Relaxed structures from a DFT study of Ti on Si's site at the antiphase boundary on (110) in SiC (F-43m)

They can include metastable forms and reference structures, such as a clean host or a free molecule. Learned potentials proposed many of the starting structures, and made any amorphous part.

A guest at one site (C176Si175Ti), relaxed in r2SCAN:
352
Lattice="6.1609 -8.7129 0 6.1609 8.7129 0 0 0 34.0665" pbc="T T T"
Si 4.621 -6.323 0.669
Si 7.701 -6.322 0.671
C 6.161 -5.234 0.676
Si 1.54 -1.967 0.67
Si 4.62 -1.967 0.668
Si 7.701 -1.967 0.669
Si 10.782 -1.967 0.668
C 3.08 -0.876 0.677
C 6.161 -0.878 0.675
C 9.242 -0.878 0.675
Si 4.62 2.39 0.669
Si 7.701 2.39 0.668
C 3.08 3.479 0.676
C 6.161 3.478 0.676
C 9.241 3.478 0.676
C 6.162 7.836 0.677
Si 6.163 -8.496 2.222
Si 3.081 -4.143 2.219
Si 6.161 -4.144 2.22
Si 9.242 -4.144 2.22
C 4.621 -3.056 2.199
C 7.701 -3.056 2.203
Si 3.078 0.217 2.222
Si 6.16 0.216 2.218
Si 9.242 0.216 2.218
C 1.54 1.309 2.207
C 4.62 1.303 2.203
C 7.701 1.302 2.202
C 10.782 1.303 2.203
Si 6.161 4.57 2.219
C 4.62 5.657 2.199
C 7.701 5.657 2.203
Si 4.62 -6.323 3.738
Si 1.54 -1.963 3.735
Si 4.615 -1.958 3.725
Si 7.701 -1.961 3.732
Si 10.787 -1.958 3.725
Si 4.621 2.389 3.738
Si 7.701 2.389 3.736
Si 7.701 -6.323 3.754
C 6.158 -5.234 3.777
C 3.082 -0.879 3.767
C 6.16 -0.877 3.768
C 9.242 -0.877 3.768
C 3.083 3.479 3.777
C 6.161 3.476 3.773
C 9.241 3.476 3.773
C 6.159 7.834 3.767
C 4.607 -3.04 5.233
C 7.701 -3.05 5.246
C 1.54 1.246 5.233
C 7.701 1.295 5.249
C 4.634 5.673 5.233
C 7.701 5.655 5.248
Si 6.159 -8.505 5.332
Si 3.078 -4.139 5.322
Si 6.142 -4.111 5.313
Si 9.261 -4.111 5.313
Si 3.082 0.208 5.332
Si 6.161 0.214 5.322
Si 9.241 0.214 5.322
C 4.622 1.297 5.251
C 10.78 1.297 5.251
Si 6.164 4.574 5.322
Si 4.602 -6.332 6.773
Ti 7.701 -6.217 6.792
Si 1.54 -1.987 6.777
Si 4.626 -1.987 6.773
Si 7.701 -1.975 6.771
Si 10.777 -1.987 6.773
Si 4.639 2.381 6.773
Si 7.701 2.371 6.776
C 6.029 -5.131 6.904
C 3.087 -0.904 6.915
C 6.161 -0.887 6.904
C 9.242 -0.887 6.904
C 6.18 3.468 6.907
C 9.222 3.468 6.907
C 3.212 3.582 6.904
C 6.155 7.809 6.915
C 6.168 -4.56 8.402
C 3.097 -0.231 8.4
C 6.16 -0.204 8.393
C 9.242 -0.204 8.393
C 3.074 4.153 8.402
C 6.158 4.15 8.391
C 9.244 4.15 8.391
C 6.144 8.482 8.4
Si 4.624 -3.467 8.528
Si 7.701 -3.45 8.527
Si 4.618 0.888 8.521
Si 7.701 0.888 8.523
Si 10.784 0.888 8.521
Si 4.618 5.246 8.528
Si 7.701 5.245 8.524
Si 1.54 0.824 8.578
Si 6.162 -5.672 9.981
Si 3.085 -1.316 9.984
Si 6.158 -1.304 9.976
Si 9.244 -1.304 9.976
C 4.62 1.966 10.048
C 7.701 1.969 10.049
C 10.782 1.966 10.048
Si 3.079 3.041 9.981
Si 6.16 3.05 9.974
Si 9.242 3.05 9.974
Si 6.157 7.397 9.984
C 4.622 -2.393 10.057
C 7.701 -2.384 10.054
C 1.54 1.961 10.07
C 4.619 6.32 10.057
C 7.701 6.322 10.053
C 6.163 -4.571 11.529
C 3.081 -0.214 11.532
C 6.161 -0.21 11.528
C 9.241 -0.21 11.528
C 3.078 4.142 11.529
C 6.16 4.144 11.528
C 9.242 4.144 11.528
C 6.16 8.499 11.532
Si 4.622 -3.484 11.567
Si 7.701 -3.482 11.565
Si 1.54 0.871 11.577
Si 4.62 0.876 11.565
Si 7.701 0.877 11.563
Si 10.782 0.876 11.565
Si 4.619 5.229 11.567
Si 7.701 5.23 11.565
Si 6.162 -5.662 13.084
C 4.622 -2.393 13.099
C 7.701 -2.392 13.097
Si 3.081 -1.306 13.084
Si 6.161 -1.304 13.081
Si 9.241 -1.304 13.081
C 1.54 1.962 13.107
C 4.62 1.965 13.097
C 7.701 1.965 13.097
C 10.782 1.965 13.097
Si 3.079 3.051 13.084
Si 6.161 3.052 13.081
Si 9.242 3.052 13.081
C 4.619 6.32 13.099
C 7.701 6.32 13.098
Si 6.16 7.407 13.084
C 6.161 -4.569 14.626
Si 4.621 -3.48 14.633
Si 7.701 -3.479 14.632
C 3.081 -0.213 14.627
C 6.161 -0.212 14.625
C 9.241 -0.212 14.625
Si 1.54 0.876 14.637
Si 4.62 0.877 14.632
Si 7.701 0.877 14.632
Si 10.782 0.877 14.632
C 3.08 4.144 14.626
C 6.161 4.144 14.625
C 9.242 4.144 14.625
Si 4.62 5.233 14.633
Si 7.701 5.233 14.633
C 6.161 8.499 14.627
Si 6.161 -5.658 16.17
C 4.621 -2.391 16.17
C 7.701 -2.39 16.169
Si 3.081 -1.302 16.171
Si 6.161 -1.302 16.169
Si 9.241 -1.302 16.169
C 1.54 1.966 16.172
C 4.62 1.966 16.169
C 7.701 1.966 16.169
C 10.782 1.966 16.169
Si 3.08 3.055 16.17
Si 6.161 3.055 16.169
Si 9.241 3.055 16.169
C 4.62 6.322 16.17
C 7.701 6.322 16.17
Si 6.161 7.411 16.171
C 6.161 -4.567 17.713
Si 4.621 -3.478 17.707
Si 7.701 -3.478 17.707
C 3.08 -0.211 17.714
C 6.161 -0.211 17.713
C 9.241 -0.211 17.713
Si 1.54 0.878 17.709
Si 4.621 0.879 17.707
Si 7.701 0.879 17.706
Si 10.782 0.879 17.707
C 3.08 4.146 17.713
C 6.161 4.146 17.713
C 9.241 4.146 17.713
Si 4.62 5.235 17.707
Si 7.701 5.235 17.707
C 6.161 8.502 17.714
C 4.621 -2.389 19.24
C 7.701 -2.389 19.24
C 1.54 1.968 19.241
C 4.621 1.968 19.24
C 7.701 1.968 19.24
C 10.782 1.968 19.24
C 4.621 6.324 19.24
C 7.701 6.324 19.24
Si 6.161 -5.658 19.258
Si 3.08 -1.301 19.258
Si 6.161 -1.301 19.257
Si 9.241 -1.301 19.257
Si 3.08 3.055 19.258
Si 6.161 3.055 19.257
Si 9.241 3.055 19.257
Si 6.161 7.412 19.258
C 6.161 -4.564 20.809
Si 4.621 -3.477 20.774
Si 7.701 -3.477 20.774
C 3.08 -0.207 20.809
C 6.161 -0.207 20.809
C 9.241 -0.207 20.809
Si 1.54 0.88 20.774
Si 4.621 0.88 20.774
Si 7.701 0.88 20.773
Si 10.782 0.88 20.774
C 3.08 4.149 20.809
C 6.161 4.149 20.809
C 9.241 4.149 20.809
Si 4.621 5.236 20.774
Si 7.701 5.236 20.774
C 6.161 8.506 20.809
C 4.621 -2.384 22.286
C 7.701 -2.384 22.286
C 1.54 1.972 22.287
C 4.621 1.972 22.286
C 7.701 1.972 22.286
C 10.782 1.972 22.286
C 4.621 6.328 22.286
C 7.701 6.328 22.286
Si 6.161 -5.659 22.361
Si 3.08 -1.303 22.361
Si 6.161 -1.303 22.361
Si 9.241 -1.303 22.361
Si 3.08 3.054 22.361
Si 6.161 3.054 22.361
Si 9.241 3.054 22.361
Si 6.161 7.41 22.361
Si 4.621 -3.465 23.811
Si 7.701 -3.465 23.811
Si 1.54 0.892 23.812
Si 4.621 0.892 23.811
Si 7.701 0.892 23.811
Si 10.782 0.892 23.811
Si 4.621 5.248 23.811
Si 7.701 5.248 23.811
C 6.161 -4.558 23.941
C 3.08 -0.202 23.941
C 6.161 -0.202 23.941
C 9.241 -0.202 23.941
C 3.08 4.155 23.941
C 6.161 4.155 23.941
C 9.241 4.155 23.941
C 6.161 8.511 23.941
C 6.161 -5.245 25.427
C 3.08 -0.888 25.428
C 6.161 -0.888 25.427
C 9.241 -0.888 25.427
C 3.08 3.468 25.427
C 6.161 3.468 25.427
C 9.241 3.468 25.427
C 6.161 7.825 25.428
Si 4.621 -6.338 25.557
Si 7.701 -6.338 25.558
Si 1.54 -1.982 25.558
Si 4.621 -1.982 25.557
Si 7.701 -1.982 25.557
Si 10.782 -1.982 25.557
Si 4.621 2.375 25.557
Si 7.701 2.375 25.557
Si 6.161 -8.5 27.008
Si 3.08 -4.144 27.007
Si 6.161 -4.144 27.008
Si 9.241 -4.144 27.008
Si 3.08 0.213 27.008
Si 6.161 0.213 27.007
Si 9.241 0.213 27.007
Si 6.161 4.569 27.007
C 4.621 -3.062 27.082
C 7.701 -3.062 27.082
C 1.54 1.294 27.082
C 4.621 1.294 27.082
C 7.701 1.294 27.082
C 10.782 1.294 27.082
C 4.621 5.651 27.082
C 7.701 5.651 27.082
Si 4.621 -6.326 28.595
Si 7.701 -6.326 28.595
C 6.161 -5.239 28.559
Si 1.54 -1.97 28.595
Si 4.621 -1.97 28.595
Si 7.701 -1.97 28.595
Si 10.782 -1.97 28.595
C 3.08 -0.883 28.559
C 6.161 -0.883 28.559
C 9.241 -0.883 28.559
Si 4.621 2.387 28.595
Si 7.701 2.387 28.595
C 3.08 3.474 28.559
C 6.161 3.474 28.559
C 9.241 3.474 28.559
C 6.161 7.83 28.559
Si 6.161 -8.502 30.112
Si 3.08 -4.145 30.111
Si 6.161 -4.145 30.111
Si 9.241 -4.145 30.111
C 4.621 -3.058 30.128
C 7.701 -3.058 30.128
Si 3.08 0.211 30.112
Si 6.161 0.211 30.111
Si 9.241 0.211 30.111
C 1.54 1.299 30.128
C 4.621 1.299 30.128
C 7.701 1.299 30.128
C 10.782 1.299 30.128
Si 6.161 4.567 30.111
C 4.621 5.655 30.128
C 7.701 5.655 30.128
Si 4.621 -6.325 31.662
Si 7.701 -6.325 31.663
C 6.161 -5.236 31.655
Si 1.54 -1.969 31.662
Si 4.62 -1.969 31.661
Si 7.701 -1.969 31.662
Si 10.782 -1.969 31.661
C 3.08 -0.879 31.655
C 6.161 -0.879 31.655
C 9.241 -0.879 31.655
Si 4.621 2.388 31.662
Si 7.701 2.388 31.662
C 3.081 3.477 31.655
C 6.161 3.477 31.655
C 9.241 3.477 31.655
C 6.161 7.834 31.655
Si 6.161 -8.501 33.199
Si 3.08 -4.145 33.199
Si 6.161 -4.144 33.199
Si 9.242 -4.144 33.199
C 4.62 -3.056 33.198
C 7.701 -3.056 33.199
Si 3.08 0.212 33.199
Si 6.161 0.212 33.198
Si 9.241 0.212 33.198
C 1.54 1.301 33.2
C 4.621 1.3 33.199
C 7.701 1.3 33.198
C 10.782 1.3 33.199
Si 6.161 4.568 33.199
C 4.621 5.657 33.198
C 7.701 5.657 33.199

A guest at one site (C176Si175Ti), relaxed in r2SCAN:
352
Lattice="6.1609 -8.7129 0 6.1609 8.7129 0 0 0 34.0665" pbc="T T T"
Si 4.621 -6.328 0.662
Si 7.701 -6.328 0.662
C 6.161 -5.238 0.671
Si 1.539 -1.969 0.66
Si 4.62 -1.97 0.666
Si 7.701 -1.97 0.666
Si 10.782 -1.969 0.66
C 3.08 -0.88 0.672
C 6.161 -0.88 0.674
C 9.241 -0.88 0.672
Si 4.62 2.385 0.666
Si 7.701 2.385 0.666
C 3.079 3.473 0.668
C 6.161 3.474 0.671
C 9.243 3.473 0.668
C 6.161 7.835 0.651
Si 6.161 -8.503 2.198
Si 3.08 -4.146 2.208
Si 6.161 -4.145 2.215
Si 9.241 -4.146 2.208
C 4.621 -3.058 2.199
C 7.7 -3.058 2.199
Si 3.08 0.211 2.217
Si 6.161 0.21 2.219
Si 9.241 0.211 2.217
C 1.541 1.3 2.197
C 4.621 1.299 2.202
C 7.701 1.299 2.202
C 10.78 1.3 2.197
Si 6.161 4.568 2.213
C 4.614 5.648 2.188
C 7.707 5.648 2.188
Si 4.615 -6.316 3.726
Si 7.706 -6.316 3.726
Si 1.544 -1.979 3.721
Si 4.621 -1.972 3.734
Si 7.7 -1.972 3.734
Si 10.777 -1.979 3.721
Si 4.622 2.391 3.734
Si 7.699 2.391 3.734
C 6.161 7.78 3.681
C 6.161 -5.236 3.769
C 3.082 -0.884 3.77
C 6.161 -0.885 3.772
C 9.239 -0.884 3.77
C 3.087 3.486 3.763
C 6.161 3.48 3.77
C 9.235 3.486 3.763
C 1.62 1.35 5.246
C 4.634 1.297 5.249
C 7.688 1.298 5.249
C 10.701 1.35 5.246
Si 3.08 -4.143 5.327
Si 6.161 -4.144 5.324
Si 9.242 -4.143 5.327
C 4.62 -3.062 5.252
C 7.701 -3.062 5.252
Si 3.097 0.217 5.322
Si 6.161 0.212 5.324
Si 9.224 0.217 5.322
Si 6.161 4.572 5.325
C 4.624 5.656 5.253
C 7.698 5.656 5.253
Ti 6.161 -8.541 5.375
Si 4.616 -6.334 6.783
Si 7.706 -6.334 6.783
Si 1.566 -1.999 6.796
Si 4.623 -1.984 6.779
Si 7.699 -1.984 6.779
Si 10.756 -1.999 6.796
Si 4.623 2.374 6.778
Si 7.698 2.374 6.778
C 6.161 -5.243 6.907
C 3.087 -0.882 6.908
C 6.161 -0.89 6.909
C 9.235 -0.882 6.908
C 3.083 3.472 6.924
C 6.161 3.471 6.908
C 9.238 3.472 6.924
C 6.161 7.726 7.08
C 6.161 -4.56 8.397
C 3.08 -0.2 8.397
C 6.161 -0.203 8.397
C 9.241 -0.2 8.397
C 3.075 4.146 8.412
C 9.246 4.146 8.412
C 6.161 4.164 8.392
Si 4.62 -3.466 8.529
Si 7.701 -3.466 8.529
Si 1.536 0.888 8.538
Si 4.622 0.893 8.526
Si 7.7 0.893 8.526
Si 10.785 0.888 8.538
Si 4.608 5.239 8.538
Si 7.714 5.239 8.537
C 6.161 8.496 8.462
Si 6.161 -5.661 9.98
Si 3.081 -1.302 9.98
Si 6.161 -1.302 9.978
Si 9.24 -1.302 9.98
Si 3.078 3.05 9.986
Si 9.243 3.05 9.986
Si 6.161 3.058 9.978
Si 6.161 7.409 10.023
C 4.621 -2.384 10.053
C 7.701 -2.384 10.053
C 1.539 1.969 10.061
C 4.622 1.973 10.053
C 7.7 1.973 10.053
C 10.782 1.969 10.061
C 4.62 6.329 10.057
C 7.701 6.329 10.057
C 6.161 -4.562 11.531
C 3.081 -0.206 11.532
C 6.161 -0.206 11.531
C 9.241 -0.206 11.532
C 3.08 4.15 11.535
C 9.242 4.15 11.535
C 6.161 4.151 11.532
Si 4.621 -3.475 11.568
Si 7.701 -3.475 11.568
Si 1.54 0.88 11.576
Si 4.622 0.881 11.567
Si 7.7 0.881 11.567
Si 10.782 0.88 11.576
Si 4.619 5.236 11.571
Si 7.702 5.236 11.571
C 6.161 8.506 11.56
Si 6.161 -5.655 13.085
C 4.621 -2.387 13.1
C 7.701 -2.387 13.1
Si 3.081 -1.299 13.085
Si 6.161 -1.299 13.084
Si 9.241 -1.299 13.085
C 1.54 1.971 13.105
C 4.62 1.97 13.1
C 7.701 1.97 13.1
C 10.781 1.971 13.105
Si 3.08 3.058 13.087
Si 6.161 3.057 13.085
Si 9.241 3.058 13.087
C 4.62 6.326 13.104
C 7.702 6.326 13.104
Si 6.161 7.413 13.1
C 6.161 -4.563 14.628
Si 4.621 -3.474 14.635
Si 7.701 -3.474 14.635
C 3.08 -0.207 14.628
C 6.161 -0.207 14.627
C 9.241 -0.207 14.628
Si 1.54 0.882 14.638
Si 4.621 0.882 14.635
Si 7.701 0.882 14.635
Si 10.782 0.882 14.638
C 3.08 4.149 14.629
C 6.161 4.149 14.628
C 9.241 4.149 14.629
Si 4.62 5.238 14.637
Si 7.702 5.238 14.637
C 6.161 8.506 14.637
Si 6.161 -5.653 16.172
C 4.621 -2.386 16.171
C 7.701 -2.386 16.171
Si 3.08 -1.297 16.172
Si 6.161 -1.297 16.171
Si 9.241 -1.297 16.172
C 1.54 1.971 16.173
C 4.62 1.971 16.171
C 7.701 1.971 16.171
C 10.781 1.971 16.173
Si 3.08 3.059 16.173
Si 6.161 3.059 16.172
Si 9.241 3.059 16.173
C 4.621 6.327 16.173
C 7.701 6.327 16.173
Si 6.161 7.415 16.177
C 6.161 -4.563 17.715
Si 4.62 -3.474 17.708
Si 7.701 -3.474 17.708
C 3.08 -0.207 17.715
C 6.161 -0.207 17.714
C 9.241 -0.207 17.715
Si 1.54 0.883 17.709
Si 4.62 0.883 17.708
Si 7.701 0.883 17.708
Si 10.782 0.883 17.709
C 3.08 4.15 17.715
C 6.161 4.15 17.715
C 9.241 4.15 17.715
Si 4.62 5.239 17.709
Si 7.701 5.239 17.709
C 6.161 8.506 17.718
C 4.62 -2.385 19.241
C 7.701 -2.385 19.241
C 1.54 1.971 19.242
C 4.62 1.971 19.241
C 7.701 1.971 19.241
C 10.781 1.971 19.242
C 4.621 6.327 19.242
C 7.701 6.327 19.242
Si 6.161 -5.654 19.258
Si 3.08 -1.298 19.258
Si 6.161 -1.298 19.258
Si 9.241 -1.298 19.258
Si 3.08 3.059 19.258
Si 6.161 3.059 19.258
Si 9.241 3.059 19.258
Si 6.161 7.415 19.26
C 6.161 -4.561 20.809
Si 4.62 -3.474 20.774
Si 7.701 -3.474 20.774
C 3.08 -0.204 20.809
C 6.161 -0.204 20.809
C 9.241 -0.204 20.809
Si 1.54 0.882 20.774
Si 4.62 0.882 20.774
Si 7.701 0.882 20.774
Si 10.781 0.882 20.774
C 3.08 4.152 20.809
C 6.161 4.152 20.809
C 9.241 4.152 20.809
Si 4.62 5.239 20.774
Si 7.701 5.239 20.774
C 6.161 8.509 20.81
C 4.62 -2.382 22.286
C 7.701 -2.382 22.286
C 1.54 1.974 22.286
C 4.62 1.974 22.286
C 7.701 1.974 22.286
C 10.781 1.974 22.286
C 4.621 6.331 22.286
C 7.701 6.331 22.286
Si 6.161 -5.657 22.361
Si 3.08 -1.301 22.361
Si 6.161 -1.301 22.361
Si 9.241 -1.301 22.361
Si 3.08 3.056 22.361
Si 6.161 3.056 22.361
Si 9.241 3.056 22.361
Si 6.161 7.412 22.361
Si 4.62 -3.463 23.81
Si 7.701 -3.463 23.81
Si 1.54 0.893 23.81
Si 4.62 0.893 23.81
Si 7.701 0.893 23.81
Si 10.781 0.893 23.81
Si 4.621 5.249 23.81
Si 7.701 5.249 23.81
C 6.161 -4.557 23.94
C 3.08 -0.201 23.94
C 6.161 -0.201 23.94
C 9.241 -0.201 23.94
C 3.08 4.156 23.94
C 6.161 4.156 23.94
C 9.241 4.156 23.94
C 6.161 8.512 23.939
C 6.161 -5.244 25.425
C 3.08 -0.888 25.425
C 6.161 -0.888 25.425
C 9.241 -0.888 25.425
C 3.08 3.469 25.425
C 6.161 3.468 25.425
C 9.241 3.469 25.425
C 6.161 7.825 25.425
Si 4.621 -6.338 25.555
Si 7.701 -6.338 25.555
Si 1.54 -1.981 25.555
Si 4.62 -1.981 25.556
Si 7.701 -1.981 25.556
Si 10.781 -1.981 25.555
Si 4.62 2.375 25.556
Si 7.701 2.375 25.556
Si 6.161 -8.501 27.003
Si 3.08 -4.144 27.005
Si 6.161 -4.144 27.005
Si 9.241 -4.144 27.005
Si 3.08 0.212 27.005
Si 6.161 0.212 27.005
Si 9.241 0.212 27.005
Si 6.161 4.568 27.005
C 4.62 -3.063 27.079
C 7.701 -3.063 27.079
C 1.54 1.294 27.078
C 4.62 1.294 27.079
C 7.701 1.294 27.079
C 10.781 1.294 27.078
C 4.621 5.65 27.078
C 7.701 5.65 27.078
Si 4.62 -6.327 28.591
Si 7.701 -6.327 28.591
C 6.161 -5.24 28.556
Si 1.54 -1.971 28.591
Si 4.62 -1.971 28.592
Si 7.701 -1.971 28.592
Si 10.782 -1.971 28.591
C 3.08 -0.884 28.556
C 6.161 -0.884 28.556
C 9.241 -0.884 28.556
Si 4.62 2.386 28.592
Si 7.701 2.386 28.592
C 3.08 3.472 28.555
C 6.161 3.472 28.556
C 9.241 3.472 28.555
C 6.161 7.829 28.553
Si 6.161 -8.503 30.103
Si 3.08 -4.147 30.107
Si 6.161 -4.147 30.108
Si 9.241 -4.147 30.107
C 4.62 -3.059 30.124
C 7.701 -3.059 30.124
Si 3.08 0.209 30.108
Si 6.161 0.209 30.108
Si 9.241 0.209 30.108
C 1.54 1.297 30.123
C 4.62 1.297 30.124
C 7.701 1.297 30.124
C 10.781 1.297 30.123
Si 6.161 4.565 30.107
C 4.62 5.653 30.122
C 7.701 5.653 30.122
C 3.08 3.475 31.65
C 9.241 3.475 31.65
C 6.161 7.831 31.643
Si 4.62 -6.327 31.656
Si 7.701 -6.327 31.656
C 6.161 -5.238 31.651
Si 1.54 -1.971 31.655
Si 4.62 -1.971 31.658
Si 7.701 -1.971 31.658
Si 10.782 -1.971 31.655
C 3.08 -0.882 31.651
C 6.161 -0.882 31.652
C 9.241 -0.882 31.651
Si 4.62 2.385 31.658
Si 7.701 2.385 31.658
C 6.161 3.474 31.651
Si 6.161 -8.504 33.183
Si 3.08 -4.148 33.193
Si 6.161 -4.147 33.195
Si 9.241 -4.148 33.193
C 4.62 -3.059 33.195
C 7.701 -3.059 33.195
Si 3.08 0.209 33.194
Si 6.161 0.209 33.196
Si 9.242 0.209 33.194
C 1.54 1.298 33.191
C 4.62 1.297 33.195
C 7.701 1.297 33.195
C 10.782 1.298 33.191
Si 6.161 4.565 33.194
C 4.62 5.653 33.192
C 7.701 5.653 33.192
